Relaxed structures: Fm-3m Rh(111) on I-4 BAsO4(100)

10 cells of Rh(111) on 2 of BAsO4(100), with [1-21] along [010]; the film is strained by +1.4% and −4.3% in the plane and +0.9% along its normal. The learned potential PET-MAD placed the film on the substrate, for up to three pairs of terminations. DFT then relaxed up to 6 Å on each side of the interface, with the rest of the substrate held and the rest of the film rigid, and the same atoms of each slab alone.

The interface (As18B18O72Rh60), relaxed in r2SCAN+rVV10:
168
Lattice="4.4472 0 0 0 13.6092 0 0 0 48" pbc="T T F"
O 2.957 4.058 7.298
O 2.957 10.863 7.298
O 0.923 5.933 7.99
O 0.923 12.737 7.99
As 2.28 4.945 8.437
As 2.28 11.75 8.437
B 0.138 6.535 8.934
B 0.138 13.34 8.934
O 3.295 6.198 9.182
O 3.295 13.002 9.182
O 0.7 0.785 9.642
O 0.7 7.59 9.642
O 1.547 4.258 9.838
O 1.547 11.063 9.838
O 3.2 2.603 10.119
O 3.2 9.407 10.119
B 2.213 3.441 10.821
B 2.213 10.245 10.821
As 4.418 1.728 10.87
As 4.418 8.532 10.87
O 1.208 2.638 11.553
O 1.208 9.442 11.553
O 2.947 4.206 11.846
O 2.947 11.011 11.846
O 3.715 0.8 12.087
O 3.715 7.605 12.087
O 0.993 6.006 12.353
O 0.993 12.811 12.353
B 0 0 13.08
As 2.224 5.103 13.08
B 0 6.805 13.08
As 2.224 11.908 13.08
O 3.455 6.006 13.813
O 3.455 12.811 13.813
O 0.734 0.798 14.072
O 0.734 7.603 14.072
O 1.49 4.2 14.311
O 1.49 11.005 14.311
O 3.216 2.604 14.57
O 3.216 9.409 14.57
As 0 1.701 15.303
B 2.224 3.402 15.303
As 0 8.506 15.303
B 2.224 10.207 15.303
O 1.232 2.604 16.037
O 1.232 9.409 16.037
O 2.957 4.2 16.295
O 2.957 11.005 16.295
O 3.714 0.798 16.535
O 3.714 7.603 16.535
O 0.992 6.006 16.793
O 0.992 12.811 16.793
B 0 0 17.527
As 2.224 5.103 17.527
B 0 6.805 17.527
As 2.224 11.908 17.527
O 3.455 6.006 18.261
O 3.455 12.811 18.261
O 0.734 0.798 18.519
O 0.734 7.603 18.519
O 1.49 4.2 18.759
O 1.49 11.005 18.759
O 3.216 2.604 19.017
O 3.216 9.409 19.017
As 0 1.701 19.751
B 2.224 3.402 19.751
As 0 8.506 19.751
B 2.224 10.207 19.751
O 1.232 2.604 20.484
O 1.232 9.409 20.484
O 2.957 4.2 20.743
O 2.957 11.005 20.743
O 3.714 0.798 20.982
O 3.714 7.603 20.982
O 0.992 6.006 21.241
O 0.992 12.811 21.241
As 2.221 5.105 21.965
B 4.444 6.8 21.971
As 2.217 11.9 21.969
B 4.44 13.603 21.966
O 3.449 6.004 22.694
O 3.446 12.803 22.695
O 0.725 0.792 22.958
O 0.725 7.591 22.98
O 1.482 4.212 23.184
O 1.488 10.977 23.178
O 3.233 2.648 23.444
O 3.209 9.375 23.521
As 0.026 1.761 24.145
B 2.236 3.452 24.205
As 0.018 8.497 24.214
B 2.216 10.221 24.222
O 1.253 2.61 24.9
O 1.216 9.417 24.948
O 2.917 4.261 25.166
O 2.903 11.069 25.164
O 3.742 0.852 25.397
O 3.778 7.548 25.463
O 1.222 13.156 25.794
O 1.255 6.235 25.886
B 4.369 13.438 26.086
B 4.399 6.508 26.154
As 2.196 11.863 26.523
As 2.219 4.916 26.613
O 3.62 12.736 26.994
O 3.668 5.783 27.058
O 1.548 3.743 27.546
O 1.498 10.966 27.695
Rh 1.567 3.689 29.738
Rh 1.562 0.952 29.807
Rh 3.786 2.297 29.82
Rh 3.791 5.063 29.838
Rh 1.565 6.407 29.818
Rh 3.786 7.758 29.836
Rh 1.56 9.105 29.847
Rh 1.555 11.824 29.797
Rh 3.785 13.216 29.821
Rh 3.786 10.451 29.862
Rh 3.084 0.954 31.991
Rh 0.863 2.33 31.958
Rh 3.081 3.678 31.974
Rh 0.859 5.032 31.987
Rh 3.078 6.396 32.009
Rh 0.853 7.758 32.008
Rh 3.077 9.111 32.017
Rh 0.853 10.475 32.019
Rh 3.079 11.841 31.994
Rh 0.862 13.189 31.959
Rh 0.148 0.957 34.175
Rh 2.373 2.315 34.163
Rh 0.153 3.671 34.17
Rh 2.373 5.03 34.174
Rh 0.149 6.394 34.183
Rh 2.373 7.757 34.186
Rh 0.148 9.12 34.192
Rh 2.371 10.486 34.179
Rh 0.15 11.854 34.176
Rh 2.372 13.209 34.169
Rh 1.659 0.955 36.391
Rh 3.883 2.316 36.391
Rh 1.659 3.677 36.391
Rh 3.883 5.038 36.391
Rh 1.659 6.399 36.391
Rh 3.883 7.76 36.391
Rh 1.659 9.121 36.391
Rh 3.883 10.482 36.391
Rh 1.659 11.843 36.391
Rh 3.883 13.204 36.391
Rh 3.165 0.947 38.569
Rh 0.942 2.308 38.569
Rh 3.165 3.669 38.569
Rh 0.942 5.03 38.569
Rh 3.165 6.391 38.569
Rh 0.942 7.752 38.569
Rh 3.165 9.113 38.569
Rh 0.942 10.474 38.569
Rh 3.165 11.835 38.569
Rh 0.942 13.196 38.569
Rh 0.224 0.949 40.733
Rh 2.448 2.31 40.733
Rh 0.224 3.671 40.733
Rh 2.448 5.032 40.733
Rh 0.224 6.393 40.733
Rh 2.448 7.754 40.733
Rh 0.224 9.115 40.733
Rh 2.448 10.476 40.733
Rh 0.224 11.837 40.733
Rh 2.448 13.197 40.733

The strained slab of Fm-3m Rh(111) alone (Rh60), relaxed in r2SCAN+rVV10:
60
Lattice="4.4472 0 0 0 13.6092 0 0 0 24" pbc="T T F"
Rh 1.56 0.977 6.535
Rh 3.784 2.338 6.535
Rh 1.56 3.698 6.535
Rh 3.784 5.06 6.535
Rh 1.56 6.42 6.535
Rh 3.784 7.781 6.535
Rh 1.56 9.143 6.535
Rh 3.783 10.504 6.535
Rh 1.56 11.863 6.535
Rh 3.784 13.225 6.535
Rh 3.076 0.976 8.707
Rh 0.853 2.337 8.707
Rh 3.076 3.698 8.707
Rh 0.853 5.059 8.707
Rh 3.076 6.42 8.707
Rh 0.853 7.781 8.707
Rh 3.076 9.142 8.707
Rh 0.853 10.503 8.707
Rh 3.076 11.864 8.707
Rh 0.853 13.225 8.707
Rh 0.145 0.977 10.891
Rh 2.369 2.338 10.891
Rh 0.145 3.699 10.891
Rh 2.369 5.06 10.891
Rh 0.145 6.42 10.891
Rh 2.369 7.782 10.891
Rh 0.145 9.142 10.891
Rh 2.369 10.503 10.892
Rh 0.145 11.864 10.891
Rh 2.369 13.225 10.891
Rh 1.656 0.978 13.107
Rh 3.88 2.338 13.107
Rh 1.656 3.7 13.107
Rh 3.88 5.06 13.107
Rh 1.656 6.421 13.107
Rh 3.88 7.782 13.107
Rh 1.656 9.143 13.107
Rh 3.88 10.504 13.107
Rh 1.656 11.865 13.107
Rh 3.88 13.226 13.107
Rh 3.162 0.97 15.285
Rh 0.939 2.33 15.285
Rh 3.162 3.691 15.285
Rh 0.939 5.052 15.285
Rh 3.162 6.413 15.285
Rh 0.939 7.774 15.285
Rh 3.162 9.135 15.285
Rh 0.939 10.496 15.285
Rh 3.162 11.857 15.285
Rh 0.939 13.218 15.285
Rh 0.221 0.971 17.449
Rh 2.445 2.332 17.449
Rh 0.221 3.693 17.449
Rh 2.445 5.054 17.449
Rh 0.221 6.415 17.449
Rh 2.445 7.776 17.449
Rh 0.221 9.137 17.449
Rh 2.445 10.498 17.449
Rh 0.221 11.859 17.449
Rh 2.445 13.22 17.449
